Relaxed structures: Fm-3m Pt(111) on Fd-3m ScNi2(111)

3 cells of Pt(111) on 1 of ScNi2(111), with [11-2] along [10-1]; the film is strained by +0.3% and +0.3% in the plane and −0.3% along its normal. The learned potential PET-MAD placed the film on the substrate, for up to three pairs of terminations. DFT then relaxed up to 6 Å on each side of the interface, with the rest of the substrate held and the rest of the film rigid, and the same atoms of each slab alone.

The slab of Fd-3m ScNi2(111) alone (12 Ni and 6 Sc atoms), relaxed in r2SCAN+rVV10:
18
Lattice="4.835 0 0 -2.4175 4.1872 0 0 0 24" pbc="T T F"
Ni 2.416 0.017 6.909
Ni 1.224 2.081 6.91
Ni 3.608 2.082 6.91
Sc 2.416 4.185 8.033
Ni -0.001 2.79 8.784
Sc 2.417 1.394 9.208
Ni 0.002 1.39 10.713
Ni -1.211 3.491 10.714
Ni 1.214 3.492 10.711
Sc 2.418 1.396 12.19
Ni 4.834 0.001 12.669
Sc -0.007 2.796 13.111
Ni 1.194 0.697 14.659
Ni 3.627 0.698 14.654
Ni 2.411 2.806 14.659
Sc 0.004 2.79 15.993
Ni 2.414 1.398 16.607
Sc 0.001 0.001 17.133

The strained slab of Fm-3m Pt(111) alone (18 Pt atoms), relaxed in r2SCAN+rVV10:
18
Lattice="4.835 0 0 -2.4175 4.1872 0 0 0 25.6" pbc="T T F"
Pt 0.797 1.361 7.192
Pt 3.215 2.756 7.192
Pt 0.797 4.152 7.192
Pt 2.408 1.355 9.466
Pt -0.01 2.751 9.466
Pt 2.408 4.146 9.466
Pt 4.032 1.373 11.698
Pt 1.615 2.769 11.698
Pt -0.803 4.164 11.698
Pt 0.816 1.382 13.92
Pt -1.602 2.777 13.92
Pt 0.816 4.173 13.92
Pt 2.428 1.381 16.162
Pt 0.011 2.777 16.162
Pt -2.407 4.173 16.162
Pt -0.796 1.384 18.443
Pt 1.621 2.78 18.443
Pt -0.796 4.176 18.443

The interface (12 Ni, 18 Pt and 6 Sc atoms), relaxed in r2SCAN+rVV10:
36
Lattice="4.835 0 0 -2.4175 4.1872 0 0 0 38.4" pbc="T T F"
Sc 2.419 4.183 7.399
Ni 0.003 2.789 7.889
Sc 2.422 1.393 8.464
Ni 0.001 1.389 9.835
Ni -1.213 3.49 9.835
Ni 1.21 3.489 9.835
Sc 2.417 1.396 11.378
Ni -0.001 0.001 11.815
Sc 0 2.792 12.316
Ni 1.203 0.696 13.782
Ni 3.63 0.696 13.784
Ni 2.417 2.798 13.782
Sc 0.003 2.791 15.276
Ni 2.418 1.396 15.721
Sc 0.001 0.001 16.521
Ni -1.212 2.119 17.654
Ni 1.19 2.082 17.661
Ni 0.021 4.178 17.654
Pt -0.001 0.006 19.255
Pt 2.419 1.398 19.794
Pt -0.001 2.795 19.776
Pt 4.042 1.366 21.975
Pt 1.622 2.816 21.976
Pt -0.841 4.182 21.975
Pt 0.799 1.39 24.231
Pt 3.217 2.788 24.233
Pt 0.801 4.181 24.232
Pt 0.002 0.01 26.464
Pt 2.419 1.406 26.464
Pt 0.002 2.802 26.464
Pt 1.614 0.01 28.706
Pt -0.804 1.406 28.706
Pt 1.614 2.801 28.706
Pt 3.225 0.013 30.986
Pt 0.807 1.409 30.986
Pt -1.611 2.804 30.986

The slab of Fd-3m ScNi2(111) alone (12 Ni and 6 Sc atoms), relaxed in r2SCAN+rVV10:
18
Lattice="4.835 0 0 -2.4175 4.1872 0 0 0 24" pbc="T T F"
Sc 2.419 4.183 6.91
Ni 0.003 2.789 7.4
Sc 2.422 1.393 7.975
Ni 0.001 1.389 9.346
Ni -1.213 3.49 9.346
Ni 1.21 3.489 9.346
Sc 2.417 1.396 10.889
Ni -0.001 0.001 11.326
Sc 0 2.792 11.827
Ni 1.205 0.7 13.29
Ni 3.626 0.699 13.297
Ni 2.415 2.795 13.29
Sc -0.003 2.794 14.777
Ni 2.413 1.399 15.233
Sc 4.832 0.003 15.975
Ni -1.197 2.101 17.096
Ni 1.197 2.102 17.104
Ni 0.001 4.175 17.096

The interface (12 Ni, 18 Pt and 6 Sc atoms), relaxed in r2SCAN+rVV10:
36
Lattice="4.835 0 0 -2.4175 4.1872 0 0 0 38.4" pbc="T T F"
Ni 0.004 2.793 6.935
Sc 2.422 1.39 7.309
Ni -0.002 1.394 8.815
Ni -1.208 3.492 8.813
Ni 1.211 3.484 8.815
Sc 2.418 1.391 10.262
Ni 2.418 4.186 10.757
Sc 0 2.788 11.218
Ni 1.213 0.688 12.712
Ni 3.633 0.689 12.712
Ni 2.423 2.785 12.701
Sc 0.016 2.775 14.2
Ni 2.427 1.398 14.66
Sc -2.401 4.17 15.167
Ni 1.226 2.044 16.623
Ni 3.641 2.048 16.604
Ni 0.02 4.164 16.575
Sc 2.437 4.065 18.222
Pt 0.011 2.808 18.701
Pt 2.508 1.357 19.027
Pt 0.23 0.954 20.462
Pt 1.925 0.949 22.408
Pt -0.614 2.403 22.475
Pt 1.826 3.705 22.461
Pt 3.454 0.929 24.732
Pt 1.047 2.322 24.724
Pt -1.375 3.731 24.732
Pt 0.253 0.936 26.964
Pt 2.671 2.332 26.964
Pt 0.253 3.727 26.964
Pt 1.865 0.936 29.205
Pt -0.552 2.331 29.205
Pt 1.865 3.727 29.205
Pt 3.476 0.939 31.486
Pt 1.058 2.334 31.486
Pt -1.359 3.73 31.486

The slab of Fd-3m ScNi2(111) alone (12 Ni and 6 Sc atoms), relaxed in r2SCAN+rVV10:
18
Lattice="4.835 0 0 -2.4175 4.1872 0 0 0 25.6" pbc="T T F"
Ni 0.004 2.793 7.295
Sc 2.422 1.39 7.669
Ni -0.002 1.394 9.175
Ni -1.208 3.492 9.174
Ni 1.211 3.484 9.175
Sc 2.418 1.391 10.622
Ni 2.418 4.186 11.117
Sc 0 2.788 11.578
Ni 1.215 0.697 13.074
Ni 3.625 0.697 13.072
Ni 2.42 2.784 13.073
Sc 0.006 2.787 14.539
Ni 2.422 1.392 15.059
Sc -2.416 4.186 15.469
Ni -1.199 2.105 16.985
Ni 1.187 2.106 16.973
Ni -0.005 4.173 16.986
Sc -0.002 0.002 18.284
